Relaxed surfaces of Rb2V3O8 (P4bm)

Miller indices refer to the conventional cell with roughly a = 8.9 Å, c = 5.5 Å. A slab's termination, or an adsorbate's site, needn't be the most stable one. Unless it was free, the lattice is the bulk crystal's, which may come from another functional.

A (201) slab (48 O, 12 Rb and 18 V atoms, net moment 6 μB), relaxed in r2SCAN with the first 28 atoms held:
78
Lattice="8.8847 0 0 0 14.3187 0 0 0 27.3059" pbc="T T F"
O 0.751 6.107 11.588
O 3.691 13.266 11.588
O 4.442 2.717 12.388
V 1.189 4.673 12.421
O 5.194 5.473 12.388
O 0 9.876 12.388
V 3.253 11.833 12.421
O 8.133 12.633 12.388
Rb 1.505 0.688 12.702
Rb 2.938 7.847 12.702
O 2.732 4.878 13.141
O 1.711 12.038 13.141
O 7.728 1.939 13.248
O 5.599 9.098 13.248
V 4.442 3.97 13.38
V 0 11.129 13.38
O 0 4.442 13.754
Rb 7.38 6.958 13.826
O 4.442 11.602 13.754
Rb 5.947 14.117 13.826
V 7.696 3.198 14.285
O 6.153 3.946 14.319
V 5.631 10.357 14.285
O 7.174 11.105 14.319
O 3.286 0.618 14.917
O 1.157 7.777 14.917
O 3.691 3.351 15.071
O 0.751 10.51 15.071
O 3.002 6.229 7.815
O 1.441 13.389 7.815
O 0.925 1.665 8.248
O 3.517 8.824 8.248
V 1.483 0.271 8.894
Rb 2.823 3.637 8.857
V 2.96 7.43 8.894
Rb 1.619 10.796 8.857
O 8.874 5.126 9.151
O 4.453 12.286 9.151
O 3.205 0.562 9.456
O 1.237 7.721 9.456
O 5.512 4.605 9.836
O 7.815 11.764 9.836
Rb 7.625 2.579 9.914
Rb 5.702 9.738 9.914
V 8.847 6.509 9.957
V 4.48 13.669 9.957
O 4.147 7.007 10.262
O 0.296 14.167 10.262
O 7.05 6.803 10.578
O 6.277 13.962 10.578
V 5.503 5.943 10.743
V 7.824 13.102 10.743
O 1.162 3.381 11.433
O 3.281 10.54 11.433
O 4.214 7.067 15.708
O 0.228 14.227 15.708
V 3.327 1.89 15.942
O 8.195 2.71 15.876
V 1.115 9.049 15.942
O 5.132 9.869 15.876
Rb 1.506 5.155 16.094
Rb 2.936 12.315 16.094
O 7.614 6.295 16.59
O 5.713 13.454 16.59
V 0.018 1.187 16.678
V 4.425 8.347 16.678
O 1.788 1.982 16.773
O 2.655 9.141 16.773
O 4.677 1.683 17.106
O 8.65 8.842 17.106
Rb 5.814 4.32 17.17
Rb 7.513 11.48 17.17
V 5.819 0.366 17.7
V 7.508 7.525 17.7
O 7.562 0.916 17.854
O 5.765 8.075 17.854
O 8.001 6.954 19.112
O 5.326 14.113 19.112

A (001) slab (32 O, 8 Rb and 12 V atoms, net moment 4 μB), relaxed in r2SCAN with the first 20 atoms held:
52
Lattice="8.8847 0 0 0 8.8847 0 0 0 27.1288" pbc="T T F"
O 4.442 0 11.547
O 1.711 0.751 11.509
O 8.133 1.711 11.509
O 3.691 2.732 11.509
O 6.153 3.691 11.509
O 0 4.442 11.547
O 2.732 5.194 11.509
O 5.194 6.153 11.509
O 0.751 7.174 11.509
O 7.174 8.133 11.509
Rb 5.947 1.505 13.564
Rb 1.505 2.938 13.564
Rb 7.38 5.947 13.564
Rb 2.938 7.38 13.564
O 3.286 1.157 14.884
O 7.728 3.286 14.884
O 1.157 5.599 14.884
O 5.599 7.728 14.884
O 0 0 14.961
O 4.442 4.442 14.961
Rb 1.516 2.926 8.246
Rb 7.368 5.959 8.246
O 0 0 9.349
O 3.248 1.194 9.273
O 7.768 3.326 9.262
O 4.442 4.442 9.349
O 1.117 5.559 9.262
O 5.637 7.69 9.273
V 0 0 10.94
V 3.26 1.182 10.885
V 7.691 3.248 10.889
V 4.442 4.442 10.94
V 1.194 5.636 10.889
V 5.625 7.702 10.885
V 3.24 1.202 16.512
V 7.717 3.275 16.508
V 1.167 5.61 16.508
V 5.644 7.683 16.512
V 0 0 16.554
V 4.442 4.442 16.554
O 8.131 1.717 17.122
O 6.159 3.689 17.122
O 2.725 5.196 17.122
O 0.753 7.168 17.122
O 4.442 0 17.177
O 1.722 0.704 17.155
O 3.739 2.721 17.155
O 0 4.442 17.166
O 5.146 6.164 17.155
O 7.163 8.181 17.155
Rb 5.991 1.548 18.786
Rb 2.894 7.336 18.786

A (101) slab (48 O, 12 Rb and 18 V atoms, net moment 6 μB), relaxed in r2SCAN with the first 41 atoms held:
78
Lattice="8.8847 0 0 0 10.51 0 0 0 31.7352" pbc="T T F"
V 4.442 0.827 12.357
O 2.732 1.763 12.432
O 3.286 7.664 12.696
O 0 1.148 12.866
Rb 2.938 4.709 13.002
V 7.696 10.308 12.955
O 6.153 0.493 13.235
O 0 6.728 13.379
O 3.691 10.192 13.747
Rb 7.38 3.498 13.768
O 5.599 5.709 13.932
V 3.253 8.563 14.058
O 8.133 9.328 14.293
V 0 7.581 14.73
O 1.711 8.517 14.805
O 1.157 3.909 15.069
O 4.442 7.903 15.239
V 5.631 6.553 15.328
Rb 1.505 0.954 15.375
O 7.174 7.247 15.608
O 4.442 2.972 15.752
O 0.751 6.436 16.12
Rb 5.947 10.253 16.141
O 7.728 1.953 16.305
V 1.189 4.808 16.431
O 5.194 5.573 16.666
V 4.442 3.826 17.103
O 2.732 4.762 17.178
O 3.286 0.153 17.442
O 0 4.148 17.612
V 7.696 2.797 17.701
Rb 2.938 7.709 17.748
O 6.153 3.492 17.981
O 0 9.727 18.125
O 3.691 2.681 18.493
Rb 7.38 6.497 18.514
O 5.599 8.708 18.678
V 3.253 1.052 18.804
O 8.133 1.818 19.039
V 0 0.071 19.476
O 1.711 1.007 19.551
O 2.946 5.004 7.79
O 8.683 3.361 8.819
Rb 7.466 0.795 8.925
O 5.569 2.732 9.19
O 3.384 7.176 9.243
V 2.875 5.614 9.259
O 1.119 5.638 9.905
V 8.766 4.346 10.071
O 1.098 0.817 10.335
O 4.085 4.767 10.397
V 5.466 3.644 10.502
O 7.007 4.576 10.679
Rb 1.466 8.523 10.695
Rb 5.618 7.395 11.084
O 4.472 10.416 11.058
O 0.605 3.39 11.414
O 7.691 9.467 11.548
V 1.2 1.744 11.662
O 5.202 2.606 11.86
O 1.009 6.866 19.843
O 4.443 0.436 20.013
Rb 1.526 4.11 20.004
V 5.651 9.576 20.053
O 4.11 6.041 20.166
O 7.188 10.268 20.371
Rb 5.947 2.797 20.727
O 7.58 4.933 20.887
O 0.788 9.378 20.866
V 0.999 7.702 21.242
O 5.002 8.576 21.345
V 4.337 6.868 21.547
O 2.567 7.474 22.027
V 7.392 5.713 22.34
O 8.552 7.129 22.26
Rb 2.931 10.287 22.35
O 5.621 6.127 22.56
O 7.82 4.679 23.496

A (100) slab (32 O, 8 Rb and 12 V atoms, net moment 4 μB), relaxed in r2SCAN with the first 30 atoms held:
52
Lattice="5.6144 0 0 0 8.8847 0 0 0 34.6907" pbc="T T F"
Rb 5.583 7.38 12.186
O 3.527 5.194 12.392
O 3.527 0.751 13.414
Rb 5.583 2.938 13.62
V 2.919 5.631 13.935
O 1.288 5.599 13.967
O 3.527 7.174 14.373
O 1.365 0 15.124
V 2.963 0 15.124
O 3.565 4.442 15.124
O 3.527 1.711 15.875
O 1.288 3.286 16.281
V 2.919 3.253 16.313
Rb 5.583 5.947 16.629
O 3.527 8.133 16.835
O 3.527 3.691 17.856
Rb 5.583 1.505 18.062
O 1.288 7.728 18.41
V 2.919 7.696 18.378
O 3.527 6.153 18.815
O 3.565 0 19.567
O 1.365 4.442 19.567
V 2.963 4.442 19.567
O 3.527 2.732 20.318
O 1.288 1.157 20.723
V 2.919 1.189 20.755
Rb 5.583 7.38 21.071
O 3.527 5.194 21.277
O 3.527 0.751 22.298
Rb 5.583 2.938 22.504
O 3.347 8.106 8.099
Rb 5.44 1.049 9.042
V 2.813 7.454 9.484
O 1.186 7.61 9.588
O 3.312 5.718 9.715
O 3.487 8.605 10.784
V 2.819 4.406 10.862
O 1.237 4.266 11.082
O 3.511 2.603 11.152
O 1.304 1.081 11.816
V 2.931 1.072 11.814
O 1.304 5.523 22.874
V 2.931 5.514 22.877
O 3.511 7.045 23.539
O 1.237 8.708 23.609
V 2.819 8.849 23.828
O 3.487 4.163 23.907
O 3.312 1.276 24.976
O 1.186 3.168 25.103
V 2.813 3.012 25.207
Rb 5.44 5.491 25.648
O 3.347 3.664 26.592

A (311) slab (80 O, 20 Rb and 30 V atoms, net moment 10 μB), relaxed in r2SCAN with the first 67 atoms held:
130
Lattice="10.51 0 0 1.5124 16.7832 0 0 0 30.5854" pbc="T T F"
O 5.845 1.462 12.22
O 3.317 2.568 12.433
O 1.236 0.945 12.55
O 5.606 4.232 12.585
O 10.017 7.464 12.585
O 6.362 12.624 12.585
Rb 6.557 15.549 12.637
Rb 8.8 1.537 12.677
O 7.936 5.84 12.703
O 3.602 15.105 12.77
O 10.537 4.667 12.857
O 8.557 10.902 12.874
O 11.293 13.059 12.857
V 4.946 2.6 12.968
O 3.263 10.017 12.975
O 4.801 7.762 13.424
V 2.703 16.277 13.463
V 9.683 5.813 13.572
V 7.713 12.07 13.641
V 10.439 14.205 13.572
O 11.584 15.782 13.67
O 8.692 13.436 13.978
V 3.957 8.963 14.136
Rb 10.767 9.82 14.298
Rb 4.013 12.592 14.339
O 4.992 2.418 14.673
O 2.846 5.489 14.733
O 10.828 6.595 14.945
Rb 2.045 2.792 15.149
O 8.747 4.971 15.063
O 2.607 8.258 15.098
O 7.018 11.49 15.098
O 3.363 16.65 15.098
Rb 5.801 5.564 15.19
O 4.937 9.867 15.215
O 9.6 2.348 15.283
O 6.782 0.302 15.369
O 7.538 8.694 15.369
O 5.558 14.929 15.387
V 1.947 6.627 15.481
O 10.774 14.044 15.488
O 1.802 11.788 15.937
V 8.702 3.521 15.976
V 5.928 1.448 16.084
V 6.684 9.84 16.084
O 7.073 3.025 16.183
V 4.713 16.096 16.153
O 4.181 0.68 16.49
V 11.468 12.99 16.648
Rb 7.768 13.846 16.811
Rb 11.524 16.618 16.851
O 1.993 6.444 17.185
O 10.357 9.515 17.245
O 7.829 10.622 17.458
O 9.362 3.893 17.61
O 5.748 8.998 17.575
O 10.118 12.285 17.61
O 4.019 15.517 17.61
Rb 9.556 6.819 17.662
Rb 2.801 9.591 17.702
O 1.938 13.893 17.728
O 6.601 6.375 17.795
O 1.046 2.172 17.899
O 3.782 4.329 17.882
O 4.539 12.72 17.882
O 6.262 1.287 18
V 9.458 10.653 17.993
O 0.696 0.214 8.141
O 9.332 2.152 8.302
V 10.364 1.178 9.131
Rb 6.669 1.592 9.248
Rb 9.981 4.72 9.433
Rb 3.023 14.745 9.718
O 8.475 15.7 9.748
O 10.683 14.112 9.841
O 1.008 2.289 10.075
O 9.476 8.521 10.093
O 5.612 13.584 10.096
O 6.61 11.133 10.244
Rb 9.518 11.59 10.161
O 9.432 0.15 10.288
O 1.058 6.858 10.376
O 6.258 5.934 10.511
V 9.908 15.421 10.482
O 3.176 0.447 10.561
O 3.886 8.826 10.626
O 7.817 3.705 10.851
O 3.825 11.572 10.861
V 5.611 12.209 10.937
V 10.706 8.068 11.07
O 1.313 9.65 11.116
V 2.253 1.614 11.172
V 3.026 10.036 11.205
Rb 3.478 5.907 11.498
V 6.968 4.92 11.595
Rb 7.089 8.479 11.568
O 9.567 15.178 12.205
V 2.903 5.51 18.501
O 9.208 15.808 18.508
V 5.764 7.553 18.557
V 3.645 13.812 18.629
V 10.759 3.382 18.66
O 4.149 6.939 18.884
O 1.331 4.7 19.098
V 6.756 0.179 19.189
Rb 6.942 3.913 19.316
Rb 2.739 0.626 19.665
O 7.344 13.467 19.666
O 9.455 10.455 19.755
O 11.266 8.424 19.866
O 6.67 7.969 20.035
Rb 6.378 10.9 20.015
O 2.626 12.74 20.027
O 4.666 14.49 20.043
O 6.87 16.267 19.961
O 10.145 2.718 20.141
O 8.656 6.049 20.228
Rb 10.338 13.872 20.213
O 11.945 16.538 20.288
O 7.659 1.053 20.443
O 3.701 10.221 20.412
V 6.379 14.555 20.483
V 9.483 1.063 20.558
V 10.428 9.398 20.82
V 2.575 11.274 20.904
V 7.952 7.216 21.131
O 1.03 10.567 21.591
O 9.227 8.498 21.683
O 6.59 14.374 22.069
O 7.231 6.529 22.379

A (211) slab (64 O, 16 Rb and 24 V atoms, net moment 6 μB), relaxed in r2SCAN with the first 41 atoms held:
104
Lattice="10.51 0 0 4.5116 13.0017 0 0 0 29.0704" pbc="T T F"
V 10.712 6.651 12.243
O 5.748 12.413 12.266
O 3.317 1.027 12.465
Rb 3.257 4.316 12.453
Rb 13.311 12.97 12.506
V 13.439 8.759 12.588
O 11.692 7.926 12.838
O 5.606 2.63 12.936
V 5.702 10.813 12.882
V 4.946 0.955 12.997
Rb 7.012 7.028 13.029
O 4.074 10.287 12.989
O 10.537 3.004 13.286
O 7.936 4.185 13.362
O 10.017 5.801 13.561
V 9.683 3.991 14.21
O 4.801 5.931 14.441
O 3.263 8.231 14.437
O 8.557 9.119 14.509
O 4.992 0.446 14.634
O 6.362 10.863 14.557
O 11.293 11.238 14.908
O 9.6 0.261 15.219
Rb 2.045 0.722 15.174
O 2.846 3.448 15.286
V 3.957 6.973 15.372
O 8.747 2.877 15.51
V 7.713 10.116 15.486
Rb 5.801 3.434 15.749
O 10.828 4.492 15.708
Rb 10.767 7.781 15.697
V 10.439 12.224 15.831
V 8.702 1.277 16.126
O 8.692 11.392 16.081
O 7.073 0.751 16.233
V 1.947 4.42 16.24
O 2.607 6.095 16.179
Rb 4.013 10.493 16.272
O 7.538 6.47 16.53
O 4.937 7.65 16.606
O 7.018 9.266 16.804
O 4.238 2.323 7.765
O 5.186 12.291 7.833
O 9.204 1.095 8.178
O 2.032 3.797 8.15
Rb 6.432 0.622 8.402
O 9.613 6.411 8.606
Rb 12.496 6.689 8.598
O 7.002 4.009 8.744
V 3.408 3.223 8.815
V 10.24 0.047 8.903
O 13.456 9.241 8.854
Rb 5.83 9.79 8.995
O 8.58 8.826 9.077
O 4.413 4.791 9.201
O 11.301 10.922 9.158
Rb 9.961 3.584 9.257
O 6.842 6.678 9.393
V 6.109 5.084 9.508
V 8.613 7.279 9.551
V 12.749 10.428 9.76
O 13.868 11.848 9.878
O 7.507 12.501 10.098
O 0.705 0.977 10.175
O 3.014 2.233 10.277
V 2.269 0.654 10.903
O 9.301 7.251 11.246
O 7.875 2.44 11.271
O 6.263 4.757 11.258
O 11.591 5.652 11.303
O 12.501 9.923 11.425
Rb 9.559 10.303 11.399
O 3.795 7.718 11.738
O 6.585 9.797 11.96
O 10.361 12.995 12.066
V 6.994 3.437 12.173
V 6.658 7.429 17.463
O 12.188 9.431 17.738
O 10.708 11.739 17.704
O 9.439 1.375 17.815
O 5.672 12.709 17.778
O 2.012 3.952 17.906
O 3.929 1.818 18.064
Rb 9.372 4.397 18.18
O 10.378 6.915 18.477
V 11.264 10.426 18.648
O 5.615 6.175 18.67
V 0.33 0.706 18.757
O 6.74 3.609 18.884
V 3.002 2.798 18.951
Rb 2.804 7.158 18.985
O 7.702 7.829 18.981
Rb 7.297 10.752 19.138
Rb 6.823 0.91 19.31
O 1.418 1.899 19.413
V 5.548 4.634 19.368
O 9.907 9.588 19.355
V 9.391 7.806 19.484
O 4.496 9.821 19.549
O 4.02 3.921 19.991
O 12.21 11.103 19.977
V 14.058 11.066 20.045
O 14.719 12.804 20.098
O 9.546 7.283 21.002
